Relaxed structures from a DFT study of interstitial H near the interface of orthorhombic Hf0.5Zr0.5O2(100) on amorphous SiO2

They can include metastable forms and reference structures, such as a clean host or a free molecule. Learned potentials proposed many of the starting structures, and made any amorphous part.

A periodic cell (HHf25O174Si37Zr25, charge +1), relaxed in r2SCAN:
262
Lattice="11.3069 0 0 0.0483 11.343 0 0 0 25.8547" pbc="T T T"
O 8.624 5.772 0.042
O 6.735 1.072 0.133
O 2.741 6.043 0.064
O 4.616 7.857 0.207
O 9.305 1.872 0.252
O 7.124 8.774 0.268
O 2.427 10.763 0.289
O 4.858 4.209 0.408
O 11.301 6.257 0.379
Zr 0.222 8.351 0.759
Zr 2.416 1.796 0.961
Zr 9.103 4.024 1.007
Zr 4.608 5.994 1.18
Hf 5.889 2.821 1.314
Hf 1.408 5.001 1.262
Zr 6.86 10.723 1.252
Hf 10.491 0.54 1.39
Hf 8.275 7.402 1.393
Hf 3.637 9.514 1.388
O 10.988 3.783 1.678
O 8.804 10.723 1.684
O 4.267 1.586 1.777
O 6.533 6.263 1.816
O 1.94 8.404 1.86
O 0.952 1.082 2.435
O 7.703 3.341 2.378
O 10.044 7.898 2.441
O 2.048 3.355 2.517
O 3.154 5.546 2.512
O 5.392 10.1 2.481
O 8.853 5.63 2.605
O 6.519 1.054 2.72
O 4.213 7.899 2.742
O 11.071 10.263 2.662
O 9.804 1.682 3.018
O 5.313 3.994 3.02
O 0.779 6.12 2.998
O 7.561 8.63 2.976
O 3.055 10.742 3.004
Zr 0.244 2.848 3.608
Zr 7.049 5.132 3.644
Zr 9.359 9.663 3.647
Zr 4.704 0.569 3.683
Zr 2.444 7.359 3.688
Hf 7.997 1.803 4.012
Hf 3.485 4.07 4.028
Hf 10.307 6.344 3.973
Hf 5.734 8.579 4.015
Hf 1.244 10.902 3.978
O 3.553 2.01 4.468
O 10.352 4.25 4.459
O 5.86 6.533 4.489
O 1.309 8.826 4.49
O 8.156 11.093 4.485
O 0.52 1.302 5.005
O 7.334 3.559 5.027
O 9.616 8.098 5.02
O 5.099 10.348 5.041
O 2.828 5.806 5.073
O 1.71 3.56 5.234
O 8.511 5.838 5.224
O 6.213 1.295 5.307
O 3.987 8.09 5.298
O 10.777 10.385 5.265
O 9.208 2.017 5.729
O 4.726 4.256 5.715
O 0.241 6.542 5.679
O 7.003 8.815 5.69
O 2.514 11.105 5.691
Zr 2.336 1.813 6.303
Zr 9.132 4.095 6.294
Zr 4.61 6.354 6.322
Zr 0.108 8.636 6.286
Zr 6.903 10.891 6.294
Hf 10.391 0.632 6.621
Hf 1.382 5.141 6.648
Hf 8.167 7.422 6.606
Hf 3.68 9.704 6.628
Hf 5.892 2.887 6.674
O 10.976 3.988 7.144
O 6.471 6.241 7.11
O 1.955 8.578 7.127
O 4.174 1.746 7.181
O 8.72 10.833 7.163
O 0.853 1.133 7.589
O 9.929 7.958 7.634
O 7.658 3.445 7.709
O 3.161 5.67 7.677
O 5.447 10.245 7.663
O 11.062 10.226 7.841
O 2.018 3.4 7.94
O 8.814 5.697 7.854
O 4.305 7.993 7.878
O 6.57 1.17 7.967
O 0.773 6.272 8.333
O 7.549 8.566 8.33
O 9.792 1.763 8.41
O 5.266 3.965 8.414
O 3.093 10.833 8.375
Zr 6.977 5.23 8.936
Zr 2.53 7.445 8.898
Zr 9.244 9.745 8.912
Zr 4.79 0.653 8.979
Zr 0.205 2.897 8.963
Hf 10.244 6.429 9.202
Hf 1.248 10.83 9.164
Hf 5.733 8.716 9.304
Hf 7.968 1.937 9.366
Hf 3.45 4.045 9.363
O 5.725 6.619 9.68
O 1.226 8.775 9.656
O 10.337 4.365 9.831
O 3.558 1.98 9.989
O 8.306 11.286 9.961
O 0.656 1.226 10.11
O 9.636 8.166 10.243
O 2.75 5.834 10.256
O 5.179 10.474 10.267
O 7.333 3.713 10.419
O 8.442 5.988 10.425
O 10.741 10.395 10.39
O 3.916 8.219 10.545
O 6.214 1.467 10.63
O 1.627 3.553 10.633
O 7.057 8.965 10.945
O 4.689 4.313 11.049
O 0.033 6.558 11.033
O 2.28 10.847 11.13
O 9.194 2.215 11.153
Zr 2.208 1.563 11.53
Zr 9.068 4.293 11.53
Zr 4.476 6.424 11.458
Zr 0.165 8.682 11.479
Hf 10.035 0.425 11.701
Zr 6.768 10.973 11.703
Hf 1.256 5.27 11.875
Hf 8.267 7.576 11.861
Hf 5.927 3.061 12.125
O 6.408 6.416 12.159
O 1.867 8.245 12.3
Hf 3.387 9.532 12.343
O 0.307 1.492 12.628
O 10.886 3.993 12.554
O 8.495 11.124 12.603
O 3.034 5.824 12.843
O 9.917 8.205 12.908
O 3.506 0.989 12.973
O 8.796 5.828 13.033
O 11.001 10.349 12.989
O 6.118 1.285 13.147
O 5.208 10.404 13.122
O 7.464 3.834 13.241
O 4.634 7.785 13.182
O 1.927 3.294 13.268
Si 0.319 2.875 13.448
O 7.314 8.324 13.541
O 4.558 3.432 13.582
Si 6.123 7.28 13.578
Si 4.829 0.524 13.809
O 0.825 5.87 13.788
Si 10.364 9.29 14.062
Si 7.808 5.178 14.177
O 2.722 9.886 14.194
Si 2.305 6.138 14.338
Si 3.188 3.523 14.395
O 6.479 6.055 14.619
O 0.339 8.713 14.84
O 11.137 2.659 14.92
O 2.916 4.899 15.186
O 2.582 7.457 15.198
Si 1.907 8.936 15.204
O 9.24 9.6 15.184
O 4.791 0.705 15.431
O 2.871 2.357 15.475
O 8.64 4.981 15.54
O 0.377 0.266 16.105
Si 11.09 1.752 16.259
Si 4.11 1.859 16.385
O 9.498 7.328 16.481
O 9.512 1.615 16.581
O 5.044 3.195 16.559
Si 9.236 8.922 16.677
O 1.829 9.522 16.727
Si 9.372 5.747 16.784
O 10.759 4.957 17.053
Si 0.589 10.431 17.233
O 7.479 3.097 17.333
O 0.547 2.604 17.402
O 7.823 9.151 17.487
O 10.497 9.608 17.454
Si 8.675 2.167 17.846
Si 6.028 3.621 17.777
O 3.66 1.425 17.884
Si 11.05 3.795 18.16
O 6.103 5.192 18.196
O 8.635 5.572 18.205
O 8.047 0.905 18.618
O 0.927 11.147 18.644
O 9.702 3.064 18.736
Si 7.073 8.925 18.937
O 5.538 2.788 19.073
Si 7.328 5.83 19.093
O 5.446 9.024 19.137
O 0.608 4.396 19.348
Si 4.23 1.883 19.351
O 7.334 7.405 19.386
Si 8.393 0.1 19.969
O 3.007 8.564 20.049
O 7.691 10.014 19.965
O 4.709 0.567 20.128
Si 0.268 10.935 20.104
O 10.012 11.216 20.069
O 0.903 6.885 20.227
O 3.246 2.674 20.39
O 7.388 5.103 20.538
Si 4.561 8.734 20.482
O 0.513 9.412 20.536
Si 0.914 5.318 20.612
Si 1.586 8.245 20.776
O 4.924 4.492 21.125
O 2.397 5.02 21.131
O 0.861 0.614 21.173
O 7.958 1.038 21.192
O 5.017 7.425 21.336
Si 3.48 3.899 21.462
O 4.781 9.88 21.614
Si 4.611 0.131 21.683
Si 6.396 4.664 21.739
O 11.139 4.948 21.776
O 3.207 0.527 22.33
O 6.925 3.256 22.321
Si 7.15 1.665 22.41
O 1.851 8.171 22.379
Si 1.641 0.752 22.56
O 5.756 0.86 22.562
O 6.228 5.788 22.915
Si 5.198 7.056 22.904
H 1.332 8.76 22.941
O 3.463 3.599 23.074
O 1.373 2.201 23.242
Si 11.177 5.433 23.307
O 10.366 6.839 23.585
O 1.213 10.931 23.617
O 8.069 1.441 23.736
O 1.425 5.679 23.713
O 3.794 6.777 23.66
O 5.914 8.261 23.768
Si 2.544 2.863 24.2
O 10.367 4.676 24.525
Si 2.369 6.773 24.468
O 3.317 1.692 24.996
O 1.575 8.105 25.001
Si 9.981 6.361 25.121
Si 7.925 1.913 25.245
Si 1.114 11.034 25.214
Si 5.719 8.757 25.275
O 7.413 3.4 25.637
O 1.916 3.557 25.604
O 9.629 7.919 25.741
O 5.167 10.219 25.731
O 0.609 1.158 25.773
O 11.147 10.216 25.828

A periodic cell (HHf25O174Si37Zr25, charge +1), relaxed in HSE06:
262
Lattice="11.3069 0 0 0.0483 11.343 0 0 0 25.8547" pbc="T T T"
O 9.685 7.989 0.018
O 2.829 5.996 0.069
O 11.204 10.235 0.064
O 6.752 1.077 0.187
O 9.316 1.901 0.294
O 0.355 6.789 0.266
O 4.704 7.782 0.251
O 7.159 8.817 0.283
O 4.884 4.182 0.427
O 2.453 10.862 0.354
Zr 2.419 1.849 0.984
Zr 9.105 4.135 0.963
Hf 1.073 4.977 0.956
Zr 11.316 8.568 1.219
Zr 4.602 5.919 1.253
Zr 6.862 10.72 1.295
Hf 10.469 0.606 1.446
Hf 5.905 2.818 1.367
Hf 8.213 7.41 1.4
Hf 3.645 9.53 1.379
O 8.803 10.747 1.733
O 4.252 1.615 1.808
O 6.537 6.254 1.848
O 1.94 8.463 1.782
O 10.905 3.731 1.86
O 7.688 3.349 2.432
O 0.951 1.094 2.469
O 2.013 3.426 2.452
O 5.369 10.139 2.49
O 3.195 5.613 2.612
O 8.855 5.641 2.589
O 9.905 7.943 2.562
O 11.04 10.238 2.696
O 6.498 1.057 2.751
O 4.169 7.969 2.764
O 0.696 6.21 2.897
O 5.299 4.038 3.026
O 7.503 8.704 2.978
O 3.049 10.754 3.027
O 9.804 1.638 3.103
Zr 0.26 2.869 3.633
Zr 2.414 7.335 3.635
Zr 4.673 0.582 3.694
Zr 7.044 5.135 3.656
Zr 9.276 9.705 3.738
Hf 7.973 1.843 4.03
Hf 3.437 4.105 4.011
Hf 10.295 6.323 4.021
Hf 5.693 8.601 4.037
Hf 1.251 10.911 4.009
O 3.517 2.021 4.467
O 10.358 4.271 4.518
O 5.861 6.555 4.498
O 1.28 8.821 4.475
O 8.116 11.128 4.531
O 0.517 1.306 5.032
O 7.311 3.587 5.059
O 2.773 5.839 5.093
O 9.588 8.115 5.059
O 5.078 10.373 5.06
O 1.694 3.573 5.231
O 8.492 5.845 5.228
O 6.186 1.319 5.322
O 3.985 8.094 5.321
O 10.75 10.396 5.273
O 4.692 4.286 5.71
O 0.22 6.563 5.686
O 7.001 8.857 5.694
O 2.498 11.117 5.703
O 9.186 2.05 5.753
Zr 2.316 1.825 6.301
Zr 9.112 4.106 6.313
Zr 4.585 6.358 6.314
Zr 0.089 8.647 6.282
Zr 6.869 10.921 6.313
Hf 10.371 0.653 6.627
Hf 8.138 7.441 6.614
Hf 3.662 9.703 6.637
Hf 5.859 2.912 6.676
Hf 1.366 5.155 6.659
O 6.437 6.269 7.123
O 1.927 8.599 7.133
O 4.144 1.772 7.19
O 10.953 4.014 7.168
O 8.69 10.863 7.182
O 0.836 1.155 7.588
O 9.913 7.975 7.639
O 7.632 3.462 7.718
O 3.142 5.689 7.681
O 5.425 10.257 7.666
O 8.782 5.713 7.85
O 11.039 10.241 7.83
O 1.994 3.418 7.936
O 4.27 8.01 7.896
O 6.533 1.186 7.969
O 0.761 6.298 8.329
O 7.537 8.589 8.333
O 9.784 1.787 8.413
O 5.247 3.994 8.411
O 3.081 10.857 8.372
Zr 6.95 5.243 8.929
Zr 2.506 7.452 8.896
Zr 9.235 9.754 8.898
Zr 4.76 0.661 8.973
Zr 0.19 2.905 8.957
Hf 10.223 6.437 9.194
Hf 1.232 10.837 9.153
Hf 5.715 8.725 9.305
Hf 7.946 1.947 9.358
Hf 3.431 4.053 9.365
O 5.715 6.633 9.689
O 1.219 8.787 9.655
O 10.331 4.377 9.831
O 3.554 1.99 10.001
O 8.318 11.3 9.973
O 0.661 1.238 10.088
O 9.615 8.177 10.234
O 5.175 10.492 10.249
O 2.74 5.847 10.252
O 7.316 3.726 10.405
O 8.427 5.992 10.407
O 10.729 10.4 10.367
O 6.209 1.473 10.623
O 1.621 3.56 10.629
O 3.905 8.223 10.556
O 7.036 8.984 10.946
O 4.677 4.332 11.042
O 11.33 6.576 11.012
O 9.172 2.231 11.136
O 2.271 10.861 11.116
Zr 2.184 1.56 11.518
Zr 9.047 4.297 11.502
Zr 4.46 6.429 11.454
Zr 0.137 8.688 11.456
Hf 9.981 0.425 11.671
Zr 6.741 10.984 11.691
Hf 8.241 7.58 11.845
Hf 1.232 5.278 11.86
Hf 5.904 3.064 12.109
O 6.389 6.412 12.152
O 1.826 8.262 12.287
Hf 3.356 9.527 12.329
O 10.866 4 12.522
O 0.278 1.493 12.578
O 8.453 11.148 12.599
O 3.009 5.827 12.829
O 9.899 8.202 12.885
O 10.961 10.348 12.949
O 3.462 0.98 12.97
O 8.779 5.824 12.993
O 6.073 1.285 13.128
O 5.179 10.407 13.089
O 7.449 3.834 13.216
O 4.62 7.766 13.181
O 1.885 3.275 13.28
Si 0.275 2.866 13.409
O 7.296 8.311 13.533
O 4.518 3.419 13.557
Si 6.111 7.268 13.571
Si 4.791 0.517 13.788
O 0.807 5.857 13.775
Si 10.341 9.293 14.03
Si 7.805 5.175 14.141
O 2.716 9.867 14.192
Si 2.283 6.127 14.324
Si 3.161 3.508 14.386
O 6.483 6.045 14.607
O 11.004 2.617 14.845
O 0.316 8.732 14.816
O 9.214 9.605 15.145
O 2.897 4.889 15.17
O 2.542 7.442 15.193
Si 1.883 8.927 15.188
O 4.765 0.674 15.411
O 2.868 2.352 15.481
O 8.672 4.98 15.482
O 0.342 0.244 16.008
Si 11.036 1.717 16.185
Si 4.107 1.829 16.372
O 9.51 7.34 16.43
O 5.065 3.143 16.534
O 9.489 1.542 16.604
Si 9.215 8.925 16.631
Si 9.401 5.757 16.713
O 1.794 9.52 16.711
O 10.794 4.988 17.016
Si 0.551 10.446 17.17
O 0.534 2.595 17.273
O 7.495 3.057 17.339
O 7.793 9.129 17.433
O 10.459 9.633 17.414
Si 6.037 3.579 17.749
O 3.68 1.399 17.881
Si 8.698 2.151 17.869
Si 11.089 3.784 18.07
O 6.098 5.158 18.125
O 8.639 5.571 18.109
O 0.873 11.243 18.545
O 8.088 0.934 18.719
O 9.75 3.082 18.686
Si 7.078 8.899 18.898
Si 7.334 5.799 18.992
O 5.547 2.769 19.058
O 5.462 9.045 19.189
Si 4.252 1.855 19.346
O 0.718 4.297 19.253
O 7.303 7.366 19.305
O 1.306 6.871 19.666
O 7.783 9.941 19.912
Si 8.447 0.038 20.006
Si 0.308 10.891 20.015
O 4.707 0.543 20.146
O 10.066 11.201 20.122
O 0.537 9.318 20.187
Si 1.141 5.395 20.316
O 3.3 2.66 20.399
O 7.449 5.029 20.399
O 3.085 8.703 20.439
Si 1.565 8.174 20.588
Si 4.695 8.786 20.612
O 2.559 5.053 20.981
O 0.978 0.397 21.171
O 7.986 0.848 21.301
O 5.05 4.402 21.262
O 5.192 7.445 21.373
Si 3.551 3.89 21.453
O 0.054 5.492 21.527
Si 4.687 0.162 21.719
Si 6.582 4.612 21.688
O 5.057 9.935 21.698
O 1.137 7.797 22.126
O 7.198 3.241 22.252
O 3.26 0.401 22.387
Si 7.233 1.649 22.442
Si 1.689 0.618 22.582
O 5.744 1.039 22.565
O 6.576 5.79 22.812
Si 0.401 6.471 22.766
Si 5.476 6.976 22.893
O 3.36 3.597 23.042
O 1.369 2.076 23.202
O 4.121 6.448 23.599
O 1.566 5.86 23.709
O 10.406 6.727 23.674
O 1.257 10.862 23.702
O 8.083 1.415 23.804
O 6.022 8.206 23.817
H 2.099 8.685 23.798
Si 2.489 2.81 24.158
Si 2.764 6.66 24.453
O 2.424 8.264 24.603
O 3.297 1.713 25.009
Si 7.936 1.919 25.301
Si 10.184 6.447 25.274
Si 5.752 8.72 25.309
Si 1.136 11.083 25.288
O 1.861 3.551 25.522
O 10.672 4.802 25.551
O 7.437 3.416 25.663
O 5.171 10.176 25.739
O 0.597 1.201 25.808
O 8.639 5.905 25.831

A periodic cell (HHf25O174Si37Zr25, net moment 1 μB), relaxed in HSE06:
262
Lattice="11.3069 0 0 0.0483 11.343 0 0 0 25.8547" pbc="T T T"
O 9.678 7.975 0.031
O 11.191 10.245 0.066
O 6.731 1.058 0.19
O 2.87 5.993 0.172
O 4.943 7.641 0.249
O 9.3 1.881 0.294
O 0.336 6.775 0.332
O 7.256 8.84 0.268
O 4.888 4.131 0.42
O 2.44 10.917 0.389
Zr 2.398 1.827 0.969
Zr 9.102 4.117 0.968
Hf 1.083 4.968 0.969
Hf 3.546 9.289 1.074
Zr 11.281 8.585 1.218
Zr 4.634 5.835 1.314
Zr 6.821 10.683 1.296
Hf 5.9 2.778 1.379
Hf 8.213 7.391 1.416
Hf 10.447 0.597 1.451
O 4.227 1.613 1.798
O 8.777 10.743 1.764
O 10.897 3.706 1.858
O 6.577 6.201 1.886
O 1.846 8.455 1.901
O 7.673 3.323 2.446
O 5.304 10.087 2.419
O 0.915 1.087 2.471
O 2.001 3.402 2.455
O 8.873 5.607 2.601
O 9.89 7.926 2.576
O 3.187 5.583 2.669
O 4.139 7.915 2.675
O 11.013 10.227 2.704
O 6.459 1.02 2.761
O 0.691 6.15 2.946
O 5.279 4.047 3.013
O 7.472 8.694 2.969
O 3 10.744 3.04
O 9.778 1.627 3.115
Zr 4.576 0.507 3.627
Zr 0.242 2.846 3.63
Zr 2.407 7.325 3.63
Zr 7.044 5.116 3.666
Zr 9.252 9.693 3.737
Hf 7.936 1.812 4.035
Hf 3.415 4.078 4.031
Hf 10.292 6.298 4.031
Hf 5.637 8.591 3.975
Hf 1.242 10.88 3.995
O 3.502 1.993 4.477
O 10.336 4.245 4.535
O 5.824 6.538 4.486
O 1.247 8.797 4.517
O 8.097 11.105 4.542
O 0.502 1.282 5.038
O 5.057 10.345 5.038
O 7.29 3.561 5.07
O 2.746 5.817 5.13
O 9.563 8.094 5.066
O 1.673 3.55 5.243
O 8.465 5.825 5.233
O 3.942 8.08 5.277
O 10.708 10.377 5.284
O 6.19 1.295 5.356
O 4.68 4.269 5.72
O 0.181 6.537 5.723
O 6.962 8.828 5.673
O 2.471 11.096 5.721
O 9.167 2.032 5.762
Zr 2.297 1.8 6.294
Zr 9.097 4.084 6.31
Zr 4.564 6.346 6.293
Zr 0.066 8.632 6.281
Zr 6.845 10.889 6.298
Hf 10.354 0.636 6.62
Hf 8.11 7.431 6.601
Hf 3.639 9.683 6.622
Hf 5.846 2.883 6.675
Hf 1.353 5.138 6.667
O 6.414 6.251 7.122
O 1.91 8.578 7.144
O 4.121 1.76 7.201
O 10.932 3.996 7.182
O 8.664 10.852 7.19
O 0.813 1.142 7.6
O 9.881 7.965 7.649
O 7.613 3.445 7.727
O 3.133 5.671 7.698
O 5.393 10.246 7.66
O 11.021 10.226 7.836
O 1.974 3.405 7.947
O 8.76 5.7 7.851
O 4.258 7.992 7.878
O 6.506 1.172 7.995
O 0.747 6.285 8.344
O 7.509 8.587 8.326
O 9.762 1.773 8.427
O 5.233 3.977 8.425
O 3.058 10.837 8.376
Zr 6.928 5.231 8.92
Zr 2.489 7.443 8.888
Zr 9.212 9.748 8.893
Zr 4.73 0.65 8.97
Zr 0.166 2.893 8.957
Hf 10.2 6.43 9.187
Hf 1.21 10.832 9.154
Hf 5.694 8.718 9.295
Hf 7.921 1.939 9.36
Hf 3.413 4.049 9.358
O 5.696 6.626 9.692
O 1.205 8.782 9.663
O 10.308 4.37 9.835
O 3.53 1.982 10.004
O 8.298 11.294 9.984
O 0.633 1.228 10.107
O 9.594 8.17 10.236
O 2.722 5.84 10.26
O 5.16 10.482 10.25
O 7.295 3.721 10.417
O 8.406 5.987 10.406
O 10.708 10.392 10.37
O 6.189 1.469 10.642
O 1.598 3.556 10.634
O 3.884 8.216 10.553
O 7.016 8.978 10.944
O 11.307 6.571 11.016
O 9.152 2.23 11.148
O 4.655 4.324 11.053
O 2.261 10.861 11.124
Zr 2.164 1.564 11.519
Zr 9.032 4.294 11.5
Zr 4.446 6.421 11.451
Zr 0.116 8.681 11.452
Hf 9.967 0.426 11.671
Zr 6.726 10.982 11.691
Hf 8.222 7.577 11.837
Hf 1.218 5.279 11.857
Hf 5.893 3.064 12.116
O 6.373 6.404 12.157
O 1.804 8.261 12.294
Hf 3.338 9.519 12.32
O 10.851 4.006 12.524
O 0.257 1.499 12.604
O 8.438 11.146 12.603
O 2.991 5.836 12.833
O 9.877 8.204 12.886
O 10.945 10.349 12.949
O 3.447 1.009 12.976
O 8.766 5.826 12.994
O 6.062 1.288 13.143
O 5.149 10.415 13.088
O 7.438 3.836 13.233
O 4.606 7.764 13.181
O 1.876 3.29 13.278
Si 0.265 2.881 13.417
O 7.278 8.313 13.528
O 4.513 3.435 13.575
Si 6.096 7.266 13.57
Si 4.77 0.526 13.788
O 0.788 5.865 13.775
Si 10.317 9.297 14.026
Si 7.798 5.181 14.148
O 2.694 9.875 14.184
Si 2.262 6.141 14.324
Si 3.148 3.524 14.388
O 6.475 6.051 14.614
O 0.29 8.743 14.822
O 11.02 2.678 14.87
O 9.188 9.608 15.14
O 2.879 4.905 15.173
O 2.514 7.457 15.198
Si 1.858 8.944 15.186
O 4.738 0.682 15.414
O 2.846 2.37 15.485
O 8.672 5.004 15.491
O 0.336 0.298 15.999
Si 11.038 1.772 16.206
Si 4.082 1.838 16.375
O 5.04 3.152 16.546
O 9.498 7.362 16.464
O 9.486 1.587 16.606
Si 9.198 8.95 16.637
Si 9.383 5.777 16.736
O 1.769 9.558 16.702
O 10.775 5.018 17.066
Si 0.532 10.496 17.16
O 0.517 2.641 17.317
O 7.471 3.067 17.343
O 7.776 9.152 17.439
O 10.438 9.684 17.399
Si 6.012 3.579 17.764
O 3.651 1.401 17.881
Si 8.678 2.167 17.873
Si 11.058 3.815 18.128
O 8.599 5.573 18.117
O 6.066 5.154 18.159
O 0.842 11.322 18.52
O 8.077 0.933 18.705
O 9.713 3.097 18.712
Si 7.061 8.915 18.905
Si 7.305 5.809 19.014
O 5.528 2.747 19.059
O 5.449 9.059 19.197
O 0.636 4.328 19.348
O 7.287 7.38 19.303
Si 4.223 1.846 19.35
O 1.263 6.887 19.703
O 7.775 9.953 19.916
Si 8.437 0.052 20.004
Si 0.302 10.931 19.993
O 4.675 0.531 20.145
O 0.548 9.357 20.076
O 10.056 11.224 20.122
O 3.269 2.655 20.397
O 7.433 5.06 20.432
Si 1.142 5.425 20.385
O 3.072 8.706 20.426
Si 1.537 8.22 20.584
Si 4.676 8.789 20.621
O 2.61 5.082 20.928
O 0.975 0.411 21.161
O 5.054 4.345 21.243
O 7.972 0.872 21.289
Si 3.54 3.891 21.444
O 5.187 7.447 21.372
Si 4.665 0.162 21.725
Si 6.561 4.608 21.71
O 0.172 5.515 21.683
O 5.041 9.937 21.706
O 1.05 7.933 22.106
O 7.208 3.249 22.268
O 3.244 0.419 22.39
Si 7.221 1.655 22.445
O 5.729 1.054 22.549
Si 1.671 0.632 22.585
O 6.489 5.764 22.845
Si 0.444 6.616 22.847
Si 5.459 7.015 22.911
O 3.324 3.65 23.036
H 9.2 9.636 23.105
O 1.359 2.105 23.178
O 4.087 6.67 23.673
O 10.395 6.759 23.707
O 1.22 10.899 23.698
O 8.062 1.398 23.807
O 6.164 8.21 23.77
O 1.611 6.216 23.871
Si 2.472 2.833 24.15
Si 2.825 6.935 24.684
O 3.28 1.727 24.986
O 2.667 8.462 25.183
Si 7.917 1.899 25.308
Si 10.185 6.436 25.296
Si 5.874 8.669 25.273
Si 1.13 11.083 25.284
O 1.845 3.567 25.509
O 10.672 4.793 25.553
O 7.431 3.399 25.67
O 5.205 10.093 25.658
O 0.576 1.204 25.804
O 8.636 5.89 25.845
